Computed properties of Ag2Zn2AlInSe6 (P1)

This crystal was built from AgZnInSe3 (Cm; itself a constructed crystal) by replacing 50% of the In by Al in an ordered pattern.

r2SCAN: meta-GGA DFT (our DFT code), gave the structure
HSE06: hybrid DFT (our DFT code), relaxed for itself
PBEsol: plane-wave DFT (our DFT code), relaxed for itself

Computing times, on virtual CPUs of a shared AMD EPYC server
Method | k-points | One run
r2SCAN (our DFT code) | 4×4×4 | 2.8 min on 1 CPU
PBEsol (our DFT code) | 4×4×4 | 1.7 min on 1 CPU
r2SCAN+D3(BJ)-ATM (our DFT code) | 4×4×4 | 2.3 min on 1 CPU
TASK (VASP) | 4×4×4 | not given
HSE06 (our DFT code) | 2×2×2 | 1.8 min on 1 CPU
HSE12s (VASP) | 2×2×2 | not given
One run is the wall time to compute the 12-atom cell from scratch, at fixed geometry with those k-points, plus any analysis of its bands, orbitals and charges, which differs between methods. Semilocal runs correct the energies, forces and stresses of HSE06 (our DFT code) and HSE12s (VASP) for a coarse k-mesh, and a single run's time leaves them out.

The HSE06 k-mesh is coarse, which can put its gap about 0.05 eV off.

The crystal is triclinic, P1 (No. 1), with a = 7.166 Å, b = 7.169 Å, c = 7.222 Å, α = 100.6°, β = 100.4°, γ = 119.6°. Its sites are Zn (0.164, 0.838, 0.500), (0.659, 0.345, 0.998); Se (0.676, 0.042, 0.116), (0.203, 0.563, 0.644), (0.887, 0.873, 0.619), (0.384, 0.402, 0.106), (0.046, 0.693, 0.134), (0.527, 0.201, 0.634); Ag (0.000, 0.002, 0.013), (0.484, 0.496, 0.493); Al (0.325, 0.669, 0.006); In (0.824, 0.158, 0.508).

Property | Method and value
Band gap (eV) | r2SCAN gives 0.70, HSE06 gives 1.24, PBEsol gives 0.16
Formation energy (eV/atom) | r2SCAN gives −0.686, HSE06 gives −0.710, PBEsol gives −0.517
Volume per atom (Å³) | r2SCAN gives 25.07, HSE06 gives 25.36, PBEsol gives 24.50
Bulk modulus (GPa) | PBEsol gives 59
Harmonic-mean electron mass (m_e) | r2SCAN gives 0.119, HSE06 gives 0.136
Harmonic-mean hole mass (m_e) | HSE06 gives 0.85

In r2SCAN the gap is indirect; the valence edge is mainly Se p and Ag d.

At 0 K, r2SCAN finds no imaginary vibration at the zone centre.